Relaxed point defects in Hf3ZrO8 (P1)

Each is one defect in a periodic cell, named by the atoms that it adds and removes. Nearby atoms may have rearranged, and its site needn't be the most stable one. Unless it was free, the lattice is the bulk crystal's, which may come from another functional.

Cr in place of one Hf atom (CrHf23O64Zr8, charge -4, atomic moments summing to 3.4 μB), relaxed in HSE06:
96
Lattice="-0.0023 -0.0165 10.5124 10.0809 -0.0064 5.2557 -0.0294 10.1297 5.2562" pbc="T T T"
Hf 0.011 0.074 0.054
Cr 0.597 2.296 1.727
O 0.864 0.274 1.899
O 1.721 3.244 3.245
O 4.058 1.268 3.686
O 1.717 0.703 4.425
O 6.676 0.748 4.364
O 1.66 5.756 4.362
Hf 2.668 2.536 4.892
Hf 5.03 5.034 5.245
Hf 5.051 -0.001 5.274
Hf -0.013 5.063 5.257
O 0.971 8.189 5.733
O 1.001 3.263 5.832
O 6.045 3.25 5.819
O 3.677 6.315 6.242
O 8.521 1.167 6.288
O 3.671 1.261 6.293
O 3.673 3.785 6.513
O 0.956 0.734 7.024
O 5.976 0.702 7.033
O 0.968 5.767 7.023
O 6.017 5.783 7.009
Hf 0.006 7.628 7.495
Hf 5.028 7.566 7.517
Hf 5.013 2.512 7.553
Zr 7.777 0.049 7.878
Zr 2.662 5.048 7.907
Zr 7.759 5.02 7.875
Zr 2.659 10.083 7.907
O 6.687 3.227 8.426
O 1.714 8.233 8.412
O 6.691 8.322 8.409
O 1.676 3.187 8.463
O 4.033 1.251 8.931
O 4.017 6.334 8.877
O 9.072 6.399 8.896
O 9.035 1.238 9.054
O 4.04 3.799 9.142
O 4.035 8.852 9.142
O 8.913 3.94 9.288
O 1.768 0.512 9.624
O 6.658 0.717 9.636
O 6.675 5.836 9.636
O 1.627 5.869 9.591
Hf 7.757 2.515 10.146
Hf 7.72 7.604 10.15
Hf 2.535 2.395 10.203
Hf 2.648 7.582 10.167
Hf 10.041 0.062 10.478
Hf 5.045 5.002 10.506
O 6.035 8.332 11.039
O 0.984 8.397 11.028
O 6.111 3.26 11.091
O 1.395 3.817 11.198
O 3.699 6.302 11.455
O 8.711 6.325 11.519
O 3.654 1.229 11.569
O 8.693 1.309 11.604
O 3.672 8.823 11.748
O 8.685 8.814 11.731
O 3.839 3.772 11.835
O 8.753 3.806 11.825
O 6.005 0.706 12.248
O 6.048 5.796 12.263
O 0.96 5.994 12.266
Hf 5.08 2.512 12.844
Hf 10.055 2.539 12.825
Hf 5.015 7.549 12.781
Zr 2.53 4.917 13.023
Zr 7.728 5.066 13.138
Zr 2.649 10.1 13.103
Zr 7.704 0.027 13.156
O 1.67 8.279 13.642
O 6.758 3.248 13.722
O 6.692 8.283 13.667
O 4.003 6.287 14.111
O 9.057 1.296 14.192
O 9.054 6.365 14.157
O 4.089 3.751 14.427
O 9.165 3.819 14.404
O 4.046 8.821 14.369
O 9.087 8.855 14.363
O 6.699 5.795 14.909
Hf 2.654 7.529 15.356
Hf 7.699 7.619 15.384
Hf 7.814 2.553 15.503
Hf 10.056 5.131 15.822
Hf 4.973 10.108 15.754
O 6.021 8.313 16.298
O 8.692 6.419 16.799
O 8.675 3.88 16.9
O 3.663 8.813 17.001
O 8.668 8.925 16.957
Hf 10.02 7.684 18.034
O 9.049 8.902 19.614
